Relaxed point defects in ZnRuO4 (P2/c)

Each is one defect in a periodic cell, named by the atoms that it adds and removes. Nearby atoms may have rearranged, and its site needn't be the most stable one. Unless it was free, the lattice is the bulk crystal's, which may come from another functional.

One interstitial H atom (HO32Ru8Zn8, net moment 0.8 μB), relaxed in r2SCAN with the lattice free:
49
Lattice="-4.5451 -5.5767 0.0018 -4.5684 5.5954 -0.0063 -4.1802 0.0148 -10.0636" pbc="T T T"
H -6.795 -0.054 -9.969
O -7.505 -3.41 -9.703
O -7.491 2.229 -9.711
O -7.553 -0.584 -9.625
O -12.234 -0.696 -9.518
Zn -8.827 -4.642 -8.785
Ru -11.07 -1.852 -8.782
Zn -8.773 0.94 -8.809
Ru -6.44 -2.018 -8.722
O -9.869 -0.718 -8.062
O -5.346 -0.724 -8.016
O -10.057 2.131 -7.85
O -5.578 2.183 -7.903
O -7.569 -2.183 -7.175
O -7.551 3.455 -7.159
O -7.761 -4.837 -6.998
O -7.767 0.738 -7.013
Zn -8.883 -0.938 -6.282
Zn -4.351 -0.937 -6.278
Ru -6.616 1.902 -6.28
Ru -6.598 -3.704 -6.239
O -10.005 0.74 -5.51
O -5.437 0.77 -5.531
O -5.671 -2.163 -5.364
O -5.661 3.434 -5.354
O -7.669 2.184 -4.67
O -7.653 -3.402 -4.643
O -7.89 -0.713 -4.503
O -3.337 -0.747 -4.492
Ru -6.727 -1.859 -3.757
Zn -8.994 0.973 -3.756
Zn -4.445 0.968 -3.753
Ru -6.725 3.711 -3.762
O -5.557 -0.712 -3.027
O -5.58 4.869 -3.016
O -5.781 2.173 -2.858
O -5.732 -3.382 -2.85
O -7.792 -2.118 -2.159
O -3.197 -2.16 -2.129
O -8 0.736 -1.989
O -3.414 0.765 -2.014
Zn -4.537 -0.934 -1.258
Ru -6.84 1.893 -1.253
Ru -2.264 1.956 -1.273
Zn -4.568 4.662 -1.224
O -1.168 0.694 -0.485
O -5.654 0.755 -0.526
O -5.844 -2.143 -0.343
O -5.844 3.394 -0.306

One O vacancy (O63Ru16Zn16, net moment 0.1 μB), relaxed in r2SCAN:
95
Lattice="-9.1404 -5.531 0.0017 0.0179 -11.0911 -0.0174 -0.3856 -5.5295 10.0373" pbc="T T T"
O -7.823 -14.46 0.307
O -7.84 -8.941 0.34
O -3.226 -8.956 0.352
O -3.288 -3.425 0.364
O -8.049 -11.786 0.458
O -3.5 -11.835 0.527
O -8.063 -6.284 0.506
O -3.491 -6.293 0.534
Zn -9.137 -15.72 1.237
Ru -2.347 -12.993 1.249
Ru -6.869 -12.931 1.17
Zn -4.59 -10.131 1.245
Ru -2.3 -7.429 1.246
Zn -9.177 -10.134 1.255
Ru -6.892 -7.414 1.264
Zn -4.644 -4.612 1.284
O -1.151 -11.885 1.989
O -5.732 -11.797 1.976
O -1.136 -6.286 1.996
O -5.97 -14.457 2.143
O -1.336 -8.979 2.145
O -5.934 -8.948 2.147
O -5.746 -6.258 2.05
O -1.427 -3.467 2.172
O -8.038 -13.141 2.813
O -3.352 -7.731 2.835
O -3.403 -13.246 2.859
O -7.963 -7.705 2.86
O -8.131 -15.947 2.984
O -8.159 -10.37 3.025
O -3.575 -10.378 3.014
O -3.755 -4.81 3.129
Ru -7.176 -14.547 3.651
Zn -9.259 -17.589 3.759
Zn -4.71 -12.029 3.765
Ru -6.995 -9.213 3.753
Ru -2.388 -9.249 3.75
Zn -4.621 -6.6 3.751
Zn -0.221 -6.418 3.818
Ru -2.481 -3.68 3.783
O -1.233 -10.395 4.494
O -5.812 -10.348 4.496
O -1.301 -4.821 4.524
O -6.041 -7.651 4.644
O -6.011 -13.284 4.658
O -1.494 -13.26 4.654
O -1.486 -7.712 4.665
O -8.057 -14.496 5.331
O -3.511 -14.487 5.383
O -8.041 -8.915 5.362
O -3.468 -8.945 5.356
O -8.249 -17.333 5.512
O -8.247 -11.812 5.528
O -3.692 -11.816 5.543
O -3.733 -6.25 5.538
Ru -7.066 -18.482 6.249
Ru -7.058 -12.965 6.283
Ru -2.527 -12.968 6.279
Zn -0.238 -10.165 6.273
Zn -9.362 -10.137 6.271
Zn -4.801 -10.144 6.271
Ru -2.548 -7.43 6.277
Zn -4.659 -15.686 6.416
O -5.904 -17.289 6.958
O -5.915 -11.782 7.021
O -1.351 -11.814 7.007
O -1.363 -6.277 7
O -6.105 -14.507 7.137
O -1.534 -14.493 7.163
O -6.108 -8.908 7.163
O -1.551 -8.949 7.18
O -8.111 -18.758 7.859
O -8.122 -13.224 7.881
O -3.566 -13.249 7.889
O -3.595 -7.702 7.873
O -8.329 -15.899 8.033
O -8.327 -10.366 8.027
O -3.777 -10.368 8.045
O -3.704 -15.966 8.104
Zn -9.455 -17.56 8.752
Zn -4.872 -17.561 8.758
Ru -2.544 -14.759 8.794
Ru -7.165 -14.75 8.777
Zn -4.892 -12.027 8.783
Ru -7.175 -9.208 8.754
Ru -2.604 -9.226 8.782
Zn -0.347 -6.51 8.77
O -5.981 -15.887 9.509
O -1.369 -15.924 9.519
O -1.431 -10.366 9.516
O -6.004 -10.339 9.525
O -6.189 -18.753 9.655
O -6.214 -13.23 9.694
O -1.621 -13.23 9.684
O -1.69 -7.703 9.687

One interstitial He atom (HeO32Ru8Zn8), relaxed in r2SCAN with the lattice free:
49
Lattice="-4.5624 -5.5914 0.0041 -4.5744 5.6011 0.0167 -4.1629 -0.0066 -10.0332" pbc="T T T"
O -7.379 -3.494 -9.705
O -7.46 2.207 -9.724
O -7.682 -0.872 -9.521
O -12.204 -0.734 -9.514
Zn -8.696 -4.668 -8.783
Ru -6.479 -1.975 -8.788
Ru -11.037 -1.906 -8.779
He -6.46 0.631 -8.805
Zn -8.788 0.934 -8.795
O -5.272 -0.877 -8.052
O -9.886 -0.724 -8.041
O -10.093 2.102 -7.865
O -5.458 2.199 -7.865
O -7.531 -2.212 -7.175
O -7.518 3.413 -7.171
O -7.737 -4.899 -7
O -7.742 0.742 -6.999
Ru -6.566 -3.744 -6.271
Zn -8.856 -0.972 -6.29
Zn -4.282 -1.001 -6.269
Ru -6.551 1.885 -6.278
O -5.391 0.721 -5.551
O -9.965 0.715 -5.518
O -5.623 -2.206 -5.38
O -5.619 3.408 -5.367
O -7.617 -3.447 -4.665
O -7.61 2.157 -4.664
O -7.849 -0.764 -4.51
O -3.276 -0.766 -4.505
Ru -6.679 -1.911 -3.774
Zn -8.947 0.942 -3.761
Zn -4.378 0.924 -3.773
Ru -6.677 3.685 -3.757
O -5.51 -0.757 -3.042
O -5.512 4.834 -3.015
O -5.703 -3.441 -2.877
O -5.693 2.146 -2.874
O -7.729 -2.177 -2.166
O -3.158 -2.202 -2.175
O -7.913 0.714 -2.011
O -3.35 0.713 -2.001
Zn -4.488 -0.995 -1.283
Ru -6.741 1.86 -1.278
Ru -2.197 1.886 -1.277
Zn -4.49 4.62 -1.242
O -0.997 0.75 -0.558
O -5.568 0.708 -0.549
O -5.828 -2.182 -0.36
O -5.829 3.387 -0.359

One interstitial Fe atom (FeO64Ru16Zn16, net moment 2 μB), relaxed in r2SCAN with the lattice free:
97
Lattice="9.1574 5.5821 0.0071 -4.9681 0.0221 10.0707 28.2639 -0.0657 -20.1456" pbc="T T T"
Zn 28.163 0.885 -18.865
Zn 32.344 4.581 -16.366
O 26.893 0.596 -15.669
O 31.315 3.285 -15.432
O 24.766 2.206 -14.795
O 29.123 4.778 -14.58
Zn 23.502 0.877 -13.909
Ru 30.26 3.606 -13.836
Ru 25.736 3.7 -13.805
O 31.475 4.733 -13.134
O 26.909 4.834 -13.068
O 22.124 2.082 -12.976
O 26.661 2.13 -12.986
O 29.229 3.347 -12.232
O 24.659 3.397 -12.242
O 19.917 0.681 -12.093
O 24.452 0.689 -12.112
Ru 25.624 1.833 -11.354
Ru 21.062 1.838 -11.35
Zn 27.932 4.566 -11.303
O 17.661 0.683 -10.616
O 22.237 0.701 -10.58
O 26.543 3.359 -10.451
O 22.023 3.397 -10.439
O 20.003 2.161 -9.752
O 24.571 2.102 -9.729
O 24.323 4.8 -9.567
O 28.965 4.855 -9.613
Ru 20.948 3.718 -8.884
Zn 14.095 0.936 -8.813
Zn 18.717 0.877 -8.841
Ru 25.48 3.632 -8.843
O 26.665 4.796 -8.125
O 22.093 4.87 -8.107
O 17.359 2.102 -7.95
O 21.896 2.217 -7.931
O 24.448 3.376 -7.218
O 19.83 3.487 -7.243
O 15.146 0.664 -7.059
O 19.744 0.664 -7.058
Ru 16.301 1.853 -6.328
Ru 20.826 2.125 -6.328
Zn 23.169 4.646 -6.332
Zn 18.512 4.67 -6.296
O 12.893 0.713 -5.567
O 17.458 0.69 -5.541
O 17.245 3.385 -5.408
O 21.85 3.451 -5.381
O 10.65 2.136 -4.71
O 15.242 2.149 -4.724
O 15.037 4.819 -4.468
O 19.607 4.852 -4.506
Zn 9.299 0.946 -3.814
Zn 13.936 0.925 -3.802
Ru 16.228 3.644 -3.77
Ru 11.583 3.622 -3.716
O 17.383 4.815 -3.044
O 12.73 4.877 -2.994
O 7.95 2.107 -2.887
O 12.621 2.138 -2.879
O 10.5 3.401 -2.198
O 15.17 3.394 -2.161
O 5.733 0.705 -2.016
O 10.346 0.736 -2.027
Ru 6.907 1.836 -1.294
Ru 11.538 1.848 -1.276
Zn 13.778 4.596 -1.311
Zn 18.374 4.642 -1.271
O 3.491 0.738 -0.544
O 8.091 0.725 -0.54
O 7.87 3.388 -0.379
O 12.435 3.394 -0.408
O 10.465 2.122 0.323
O 5.817 2.175 0.31
O 10.185 4.785 0.514
O 14.778 4.862 0.452
Zn 4.506 0.945 1.24
Ru 6.81 3.638 1.165
Ru 11.407 3.658 1.214
O 12.543 4.836 1.954
O 3.184 2.16 2.164
O 7.776 2.151 2.16
O 7.892 4.885 2.15
O 10.365 3.34 2.809
O 0.957 0.712 2.983
O 5.535 0.753 3.013
O 5.767 3.593 2.96
Fe 6.741 5.002 3.728
Ru 2.123 1.884 3.763
Ru 6.738 1.869 3.766
Zn 9.385 4.628 3.787
O 3.284 0.7 4.503
O 7.691 3.552 4.613
O 1.049 2.143 5.387
O 5.533 4.908 5.389
Zn -0.301 0.907 6.279
Zn 4.221 4.679 8.8

One interstitial B atom (BO64Ru16Zn16, net moment 1.1 μB), relaxed in r2SCAN with the lattice free:
97
Lattice="-9.1243 5.5944 0.0063 -4.9431 0.0125 10.0623 28.1382 -0.0196 -20.121" pbc="T T T"
O 20.015 4.789 -19.558
Ru 21.245 3.657 -18.88
O 22.264 2.122 -17.984
O 17.664 4.915 -17.852
O 20.232 3.345 -17.266
O 24.781 0.57 -17.156
B 26.049 0.038 -16.963
Ru 21.213 1.849 -16.365
O 22.403 0.708 -15.633
O 17.497 3.382 -15.462
O 20.126 2.142 -14.77
O 15.286 4.822 -14.572
Zn 23.368 0.917 -13.843
Zn 18.818 0.952 -13.818
Ru 16.456 3.669 -13.826
O 13.065 4.828 -13.076
O 17.476 2.16 -12.933
O 15.422 3.419 -12.214
O 19.842 0.711 -12.049
Ru 16.425 1.876 -11.331
Zn 9.588 4.623 -11.276
Zn 14.074 4.618 -11.29
O 17.596 0.747 -10.592
O 22.143 0.715 -10.526
O 12.753 3.372 -10.384
O 17.336 3.429 -10.44
O 10.723 2.115 -9.737
O 15.377 2.143 -9.709
O 10.558 4.854 -9.555
O 6.003 4.827 -9.545
Zn 18.652 0.899 -8.813
Zn 14.045 0.953 -8.81
Ru 11.62 3.541 -8.824
Ru 7.175 3.679 -8.81
O 8.33 4.834 -8.06
O 3.762 4.892 -8.08
O 8.114 2.14 -7.9
O 12.722 2.129 -7.872
O 6.114 3.413 -7.192
O 10.613 3.358 -7.193
O 10.475 0.724 -7.016
O 15.106 0.705 -7.049
Ru 7.046 1.881 -6.29
Ru 11.663 1.851 -6.269
Zn 9.288 4.582 -6.274
Zn 4.871 4.703 -6.308
O 8.227 0.739 -5.54
O 12.839 0.716 -5.533
O 7.994 3.394 -5.366
O 3.536 3.504 -5.337
O 10.596 2.143 -4.653
O 5.981 2.16 -4.684
O 1.275 4.873 -4.467
O 5.808 4.86 -4.488
Zn 4.711 0.888 -3.803
Zn 9.246 0.938 -3.764
Ru 6.957 3.687 -3.754
Ru 2.436 3.751 -3.68
O -0.965 4.875 -3.019
O 3.602 4.893 -2.951
O 3.367 2.151 -2.914
O 7.938 2.158 -2.873
O 5.914 3.398 -2.153
O 1.372 3.443 -2.13
O 5.73 0.706 -2.008
O 10.306 0.75 -1.995
Ru 2.336 1.874 -1.263
Ru 6.895 1.859 -1.286
Zn -4.527 4.625 -1.307
Zn 0.036 4.668 -1.266
O 3.496 0.717 -0.541
O 8.071 0.729 -0.527
O -1.262 3.437 -0.36
O 3.276 3.401 -0.356
O 1.293 2.159 0.349
O -3.252 2.207 0.363
O -3.518 4.888 0.462
Ru -2.332 3.763 1.197
Zn 4.469 0.912 1.266
Zn -0.03 0.976 1.273
O -5.758 4.856 1.988
O -1.356 2.286 2.18
O -3.464 3.564 2.852
O 0.956 0.723 3.032
Ru -2.45 2.264 3.789
Zn -4.796 4.721 3.814
Zn -9.08 4.491 3.866
O -1.46 0.571 4.29
O -6.019 3.408 4.684
O -3.485 2.257 5.372
O -8.236 4.886 5.575
Ru -7.056 3.675 6.31
O -10.502 4.871 6.996
O -6.072 2.151 7.211
O -8.122 3.409 7.898
O -3.779 0.742 8.059
Ru -7.141 1.893 8.805

One interstitial P atom (O64PRu16Zn16, net moment 2.8 μB), relaxed in r2SCAN with the lattice free:
97
Lattice="-9.1274 5.5823 -0.011 -4.9413 -0.0125 10.0653 28.1529 0.0504 -20.1146" pbc="T T T"
O 19.993 4.831 -19.575
Ru 21.245 3.721 -18.881
O 22.221 2.2 -17.962
O 17.609 4.895 -17.731
O 20.199 3.407 -17.276
O 24.731 0.584 -17.019
Ru 21.142 1.95 -16.341
P 16.589 4.976 -16.348
O 17.518 3.717 -15.59
O 22.32 0.803 -15.547
O 15.559 4.924 -14.965
O 20.073 2.243 -14.753
Zn 18.802 0.988 -13.829
Zn 23.394 1.012 -13.847
Ru 16.546 3.655 -13.762
O 13.15 4.823 -13.143
O 17.487 2.201 -12.869
O 15.459 3.416 -12.236
O 19.827 0.746 -12.049
Ru 16.39 1.861 -11.287
Zn 9.547 4.657 -11.333
Zn 14.122 4.713 -11.333
O 17.596 0.754 -10.579
O 22.133 0.758 -10.518
O 12.739 3.426 -10.447
O 17.327 3.433 -10.42
O 10.801 2.201 -9.735
O 15.338 2.161 -9.711
O 5.978 4.858 -9.582
O 10.612 4.908 -9.573
Ru 7.157 3.704 -8.856
Ru 11.664 3.66 -8.871
Zn 14.021 0.953 -8.795
Zn 18.605 0.964 -8.783
O 3.744 4.908 -8.069
O 8.306 4.927 -8.141
O 8.158 2.211 -7.913
O 12.675 2.209 -7.919
O 6.118 3.464 -7.228
O 10.473 0.782 -7.058
O 15.075 0.736 -7.029
O 10.694 3.708 -7.045
Ru 7.109 1.942 -6.315
Ru 11.662 1.916 -6.316
Zn 4.826 4.703 -6.323
Zn 8.948 4.728 -6.315
O 8.244 0.715 -5.533
O 12.833 0.772 -5.547
O 3.542 3.458 -5.369
O 8.049 3.385 -5.334
O 6.045 2.193 -4.669
O 10.694 2.222 -4.654
O 1.283 4.898 -4.521
O 5.83 4.892 -4.509
Zn 9.267 0.941 -3.81
Zn 4.731 0.966 -3.775
Ru 6.951 3.714 -3.763
Ru 2.426 3.745 -3.731
O -0.966 4.864 -3.011
O 3.593 4.91 -3.009
O 3.377 2.166 -2.921
O 7.997 2.169 -2.842
O 1.348 3.437 -2.183
O 5.908 3.435 -2.191
O 10.288 0.738 -2.004
O 5.718 0.755 -1.97
Ru 2.336 1.879 -1.296
Ru 6.95 1.865 -1.311
Zn 0.026 4.629 -1.264
Zn -4.534 4.628 -1.243
O 3.491 0.678 -0.544
O 8.074 0.7 -0.514
O 3.31 3.405 -0.367
O -1.282 3.406 -0.343
O 1.291 2.165 0.312
O -3.303 2.168 0.364
O -3.521 4.871 0.491
Zn 4.481 0.946 1.218
Ru -2.338 3.726 1.225
Zn -0.039 0.984 1.278
O -5.779 4.855 1.967
O -1.381 2.222 2.157
O -3.467 3.464 2.856
O 0.994 0.738 2.963
Ru -2.429 2.134 3.77
Zn -8.849 4.72 3.806
Zn -4.775 4.694 3.786
O -1.44 0.528 4.444
O -6.06 3.416 4.698
O -3.48 2.238 5.354
O -8.241 4.896 5.642
Ru -7.066 3.668 6.338
O -10.511 4.811 6.999
O -6.141 2.127 7.2
O -8.142 3.396 7.936
O -3.763 0.663 7.99
Ru -7.186 1.86 8.823

One interstitial N atom (NO64Ru16Zn16, net moment 1 μB), relaxed in r2SCAN with the lattice free:
97
Lattice="9.1775 5.5863 0.0289 -4.987 0.0731 10.0575 28.3539 -0.1865 -20.128" pbc="T T T"
Zn 28.273 0.746 -18.895
O 24.872 0.363 -16.891
Zn 31.615 4.669 -16.412
N 33.702 4.997 -16.089
O 27.22 0.625 -15.598
O 34.179 5.027 -14.936
O 24.943 2.122 -14.702
O 29.278 4.674 -14.528
Zn 23.462 1.013 -13.806
Ru 30.401 3.482 -13.772
Ru 25.793 3.64 -13.771
O 31.638 4.623 -13.105
O 27.012 4.735 -13.041
O 22.121 2.089 -12.899
O 26.801 2.064 -12.908
O 24.529 0.618 -12.157
O 24.715 3.318 -12.234
O 29.366 3.273 -12.161
O 19.938 0.624 -12.054
Ru 25.722 1.737 -11.36
Ru 21.092 1.778 -11.293
Zn 28.022 4.493 -11.267
O 17.682 0.631 -10.636
O 22.287 0.623 -10.615
O 26.615 3.271 -10.456
O 22.026 3.304 -10.39
O 24.619 2.023 -9.741
O 20.057 2.03 -9.642
O 24.364 4.714 -9.559
O 29.057 4.781 -9.539
Zn 18.63 0.851 -8.877
Ru 25.548 3.526 -8.873
Zn 14.197 0.833 -8.772
Ru 20.964 3.605 -8.789
O 26.735 4.795 -8.223
O 22.155 4.728 -8.056
O 17.389 2.118 -7.879
O 22.003 2.084 -7.874
O 19.916 3.296 -7.177
O 24.604 3.345 -7.154
O 15.241 0.609 -7.022
Ru 16.283 1.963 -6.273
Zn 18.626 4.553 -6.285
Zn 23.277 4.624 -6.299
Ru 21.11 1.981 -6.194
O 12.948 0.65 -5.558
O 17.457 0.765 -5.399
O 17.279 3.422 -5.334
O 21.96 3.447 -5.344
O 10.672 2.122 -4.751
O 15.233 2.187 -4.672
O 15.033 4.82 -4.483
O 19.651 4.848 -4.47
Zn 9.335 0.938 -3.797
Zn 14.015 0.855 -3.802
Ru 11.748 3.497 -3.777
Ru 16.195 3.7 -3.729
O 12.79 4.812 -3.021
O 17.381 4.829 -2.995
O 12.642 2.08 -2.895
O 7.999 2.076 -2.826
O 10.595 3.374 -2.207
O 15.144 3.401 -2.122
O 5.753 0.679 -1.98
O 10.349 0.699 -2.014
Ru 11.501 1.854 -1.264
Zn 13.775 4.592 -1.26
Ru 6.916 1.809 -1.225
Zn 18.38 4.594 -1.239
O 3.493 0.698 -0.541
O 8.104 0.695 -0.488
O 12.483 3.372 -0.35
O 7.904 3.349 -0.293
O 5.838 2.143 0.327
O 10.477 2.14 0.335
O 10.234 4.822 0.481
O 14.804 4.813 0.534
Ru 6.855 3.69 1.24
Ru 11.424 3.694 1.243
Zn 4.536 0.946 1.265
O 7.972 4.91 1.994
O 12.572 4.862 1.984
O 7.868 2.113 2.154
O 3.196 2.154 2.157
O 5.85 3.255 2.708
O 10.317 3.468 2.833
O 5.607 0.649 3.008
O 0.981 0.74 2.995
Ru 6.773 1.836 3.718
Ru 2.15 1.854 3.776
Zn 9.017 4.692 3.771
O 3.337 0.72 4.492
O 7.729 3.398 4.644
O 3.11 3.322 4.761
O 1.119 2.156 5.426
Zn -0.276 0.965 6.322
Zn 4.278 4.686 8.777

One interstitial Ni atom (NiO64Ru16Zn16, net moment 1.9 μB), relaxed in r2SCAN with the lattice free:
97
Lattice="9.151 5.5877 0.0122 -4.9575 0.0198 10.0549 28.2228 -0.0493 -20.1046" pbc="T T T"
Zn 28.111 0.888 -18.798
Zn 32.32 4.594 -16.332
O 26.857 0.611 -15.616
O 31.286 3.293 -15.389
O 24.744 2.215 -14.729
O 29.1 4.785 -14.532
Zn 23.472 0.902 -13.874
Ru 30.242 3.616 -13.794
Ru 25.699 3.702 -13.76
O 31.472 4.742 -13.106
O 26.881 4.829 -13.019
O 22.09 2.086 -12.926
O 26.642 2.137 -12.926
O 24.621 3.398 -12.199
O 29.222 3.368 -12.174
O 24.422 0.688 -12.085
O 19.884 0.682 -12.044
Ru 21.03 1.838 -11.301
Ru 25.591 1.834 -11.313
Zn 27.896 4.57 -11.253
O 17.633 0.683 -10.563
O 22.202 0.697 -10.529
O 21.988 3.395 -10.396
O 26.505 3.361 -10.412
O 24.534 2.102 -9.691
O 19.971 2.157 -9.707
O 28.915 4.856 -9.557
O 24.284 4.801 -9.526
Zn 14.075 0.922 -8.775
Zn 18.716 0.87 -8.772
Ru 25.446 3.631 -8.803
Ru 20.917 3.711 -8.833
O 26.621 4.807 -8.09
O 22.053 4.876 -8.058
O 17.344 2.101 -7.907
O 21.887 2.226 -7.892
O 19.802 3.449 -7.205
O 24.419 3.374 -7.178
O 19.765 0.635 -7
O 15.128 0.659 -7.024
Ru 16.282 1.85 -6.291
Ru 20.835 2.098 -6.279
Zn 18.495 4.646 -6.263
Zn 23.147 4.645 -6.296
O 12.88 0.714 -5.54
O 17.441 0.684 -5.507
O 17.23 3.378 -5.368
O 21.839 3.446 -5.34
O 10.638 2.122 -4.678
O 15.221 2.145 -4.688
O 19.589 4.86 -4.476
O 15.017 4.813 -4.446
Zn 9.288 0.931 -3.786
Zn 13.928 0.907 -3.772
Ru 11.588 3.596 -3.685
Ru 16.204 3.645 -3.739
O 17.36 4.815 -3.011
O 12.722 4.86 -2.968
O 7.949 2.106 -2.861
O 12.613 2.128 -2.852
O 10.484 3.401 -2.185
O 15.146 3.391 -2.131
O 5.729 0.697 -2.002
O 10.333 0.734 -1.997
Ru 6.892 1.831 -1.279
Zn 13.764 4.594 -1.277
Ru 11.526 1.842 -1.24
Zn 18.349 4.638 -1.24
O 3.485 0.72 -0.527
O 8.076 0.727 -0.519
O 12.406 3.394 -0.385
O 7.865 3.395 -0.324
O 5.794 2.174 0.326
O 10.451 2.117 0.354
O 14.76 4.859 0.481
O 10.153 4.782 0.556
Ru 6.78 3.615 1.197
Ru 11.383 3.653 1.245
Zn 4.494 0.92 1.255
O 12.524 4.829 1.981
O 7.761 2.128 2.171
O 3.19 2.151 2.174
O 7.836 4.879 2.257
O 10.353 3.34 2.841
O 0.971 0.702 2.993
O 5.527 0.727 3.031
O 5.738 3.542 2.96
Ru 2.129 1.871 3.774
Ru 6.722 1.85 3.775
Zn 9.333 4.64 3.793
Ni 6.717 4.921 3.781
O 3.288 0.687 4.515
O 7.688 3.539 4.605
O 5.595 4.888 5.308
O 1.06 2.133 5.4
Zn -0.319 0.893 6.265
Zn 4.222 4.685 8.808

One interstitial F atom (FO64Ru16Zn16, net moment 1 μB), relaxed in r2SCAN with the lattice free:
97
Lattice="9.206 5.4766 0.0171 -5.0001 0.0483 10.0463 28.5187 -0.2648 -20.0616" pbc="T T T"
Zn 32.978 4.262 -16.302
O 27.229 0.449 -15.558
O 31.615 3.075 -15.397
O 25.032 1.912 -14.703
O 29.491 1.963 -14.718
O 29.436 4.568 -14.509
Zn 23.672 0.749 -13.8
Ru 26.042 3.411 -13.777
Ru 30.59 3.418 -13.77
O 31.787 4.538 -13.046
O 27.218 4.551 -13.038
O 26.952 1.861 -12.89
O 22.349 1.951 -12.888
O 29.547 3.134 -12.157
O 24.975 3.172 -12.165
O 20.092 0.547 -12.044
O 24.715 0.479 -12.017
Ru 25.879 1.627 -11.281
Ru 21.275 1.675 -11.305
Zn 28.208 4.348 -11.276
O 22.454 0.518 -10.58
O 17.864 0.574 -10.55
O 22.223 3.205 -10.397
O 26.87 3.164 -10.358
O 20.197 1.957 -9.717
O 24.798 1.97 -9.721
O 24.597 4.637 -9.567
O 29.193 4.553 -9.497
Zn 14.246 0.837 -8.806
Zn 18.876 0.805 -8.756
Zn 23.429 0.765 -8.85
Ru 21.169 3.497 -8.798
Ru 25.77 3.507 -8.818
O 22.327 4.666 -8.075
O 26.945 4.616 -8.039
O 22.075 1.944 -7.924
O 17.531 2.015 -7.87
O 20.135 3.18 -7.171
O 24.6 3.341 -7.23
O 19.896 0.518 -6.999
O 15.283 0.628 -7.016
Ru 16.491 1.723 -6.267
Ru 21.088 1.652 -6.268
Zn 18.873 4.228 -6.241
Zn 23.268 4.513 -6.242
O 8.981 0.492 -5.516
O 13.04 0.613 -5.494
O 17.648 0.556 -5.543
O 17.402 3.225 -5.363
O 22.055 3.17 -5.369
O 15.441 2.01 -4.626
O 10.866 2.084 -4.633
O 15.143 4.69 -4.458
O 19.902 4.611 -4.427
Zn 14.033 0.849 -3.753
Ru 16.328 3.538 -3.747
Ru 11.667 3.611 -3.723
Zn 9.537 0.94 -3.626
O 17.563 4.644 -3.037
O 12.891 4.704 -2.992
O 7.992 2.038 -2.939
O 12.731 2.063 -2.812
O 10.612 3.307 -2.17
O 15.303 3.274 -2.14
O 5.813 0.666 -1.988
O 10.485 0.659 -1.938
Ru 7.004 1.801 -1.265
Zn 18.581 4.415 -1.269
Ru 11.714 1.785 -1.218
Zn 13.947 4.479 -1.239
O 8.2 0.677 -0.554
O 3.554 0.726 -0.518
O 7.927 3.332 -0.372
O 12.551 3.325 -0.367
O 5.962 2.06 0.389
O 10.617 2.064 0.394
O 14.951 4.637 0.524
O 10.322 4.732 0.545
Ru 6.837 3.62 1.239
Zn 4.493 0.959 1.274
Ru 11.502 3.608 1.291
O 8.03 4.729 1.965
O 12.726 4.721 2.008
O 7.925 2.116 2.167
O 3.101 2.172 2.151
F 5.792 0.597 2.874
O 0.741 0.835 2.937
O 5.794 3.327 2.856
O 10.483 3.335 2.9
Ru 1.884 2.066 3.69
Zn 9.16 4.586 3.728
Ru 6.971 1.962 3.797
O 2.718 0.448 4.175
O 7.843 3.386 4.694
O 5.511 4.79 5.556
Zn -0.244 0.926 6.285
Zn 4.29 4.563 8.8

One interstitial Cl atom (ClO64Ru16Zn16, net moment 3 μB), relaxed in r2SCAN with the lattice free:
97
Lattice="9.1411 5.5935 0.0096 -4.973 0.0492 10.1082 28.2719 -0.1695 -20.2308" pbc="T T T"
Zn 28.168 0.775 -18.968
Zn 32.577 4.548 -16.487
O 26.999 0.587 -15.695
O 31.318 3.312 -15.544
O 24.777 2.042 -14.801
O 29.08 4.748 -14.628
Zn 23.436 0.853 -13.897
Ru 25.69 3.577 -13.915
Ru 30.298 3.614 -13.937
O 26.86 4.73 -13.169
O 31.439 4.772 -13.183
O 26.687 2.031 -13.025
O 22.11 2.087 -12.981
O 24.672 3.269 -12.305
O 29.236 3.354 -12.302
O 24.451 0.587 -12.155
O 19.824 0.678 -12.183
Ru 25.65 1.712 -11.429
Ru 21.043 1.769 -11.44
Zn 27.837 4.551 -11.391
O 22.178 0.604 -10.697
O 17.568 0.671 -10.679
O 26.607 3.207 -10.498
O 21.884 3.277 -10.485
O 24.553 1.944 -9.807
O 19.861 2.015 -9.833
O 24.396 4.612 -9.754
O 28.865 4.763 -9.633
Ru 20.746 3.401 -8.884
Ru 25.536 3.384 -8.895
Zn 18.681 0.764 -8.837
Zn 15.798 0.546 -8.743
O 26.545 4.835 -8.146
O 17.246 2.036 -7.987
O 22.06 4.632 -7.97
O 21.874 2.021 -7.946
O 24.469 3.255 -7.269
O 19.784 3.269 -7.244
O 19.663 0.634 -7.043
O 15.145 0.637 -6.889
Ru 20.85 1.78 -6.311
Zn 18.582 4.624 -6.311
Ru 16.286 1.901 -6.239
Zn 23.197 4.509 -6.248
O 12.802 0.722 -5.558
O 17.476 0.743 -5.54
O 21.75 3.342 -5.456
O 17.216 3.424 -5.393
O 10.567 2.217 -4.72
O 15.233 2.171 -4.656
O 19.555 4.793 -4.514
O 14.979 4.86 -4.517
Zn 9.261 0.949 -3.79
Zn 13.822 0.935 -3.837
Ru 16.123 3.714 -3.769
Ru 11.561 3.76 -3.782
O 7.879 2.208 -2.977
O 17.339 4.816 -3.022
O 12.725 4.886 -3.035
O 12.513 2.192 -2.935
O 15.062 3.409 -2.206
O 10.482 3.457 -2.186
O 10.321 0.776 -2.082
O 5.672 0.795 -2.038
Ru 11.483 1.928 -1.328
Ru 6.845 1.96 -1.304
Zn 18.363 4.486 -1.286
Zn 13.788 4.641 -1.252
O 8.061 0.806 -0.895
O 3.504 0.697 -0.54
O 12.393 3.439 -0.388
O 7.813 3.432 -0.327
O 5.874 2.172 0.34
O 10.438 2.18 0.308
O 10.158 4.828 0.535
O 14.766 4.827 0.509
Cl 8.109 0.459 1.301
Zn 4.576 0.883 1.274
Ru 6.739 3.743 1.29
Ru 11.35 3.713 1.258
O 12.549 4.805 2.012
O 7.895 4.966 1.989
O 3.242 2.101 2.193
O 7.704 2.442 2.387
O 10.326 3.437 2.897
O 5.637 3.5 2.858
O 0.976 0.716 3.053
O 5.592 0.715 3.054
Ru 2.117 1.892 3.796
Zn 8.958 4.66 3.752
Ru 6.661 1.978 3.855
O 3.313 0.775 4.556
O 7.655 3.506 4.755
O 1.026 2.242 5.352
O 5.397 4.907 5.578
Zn -0.253 1.015 6.287
Zn 4.175 4.678 8.847
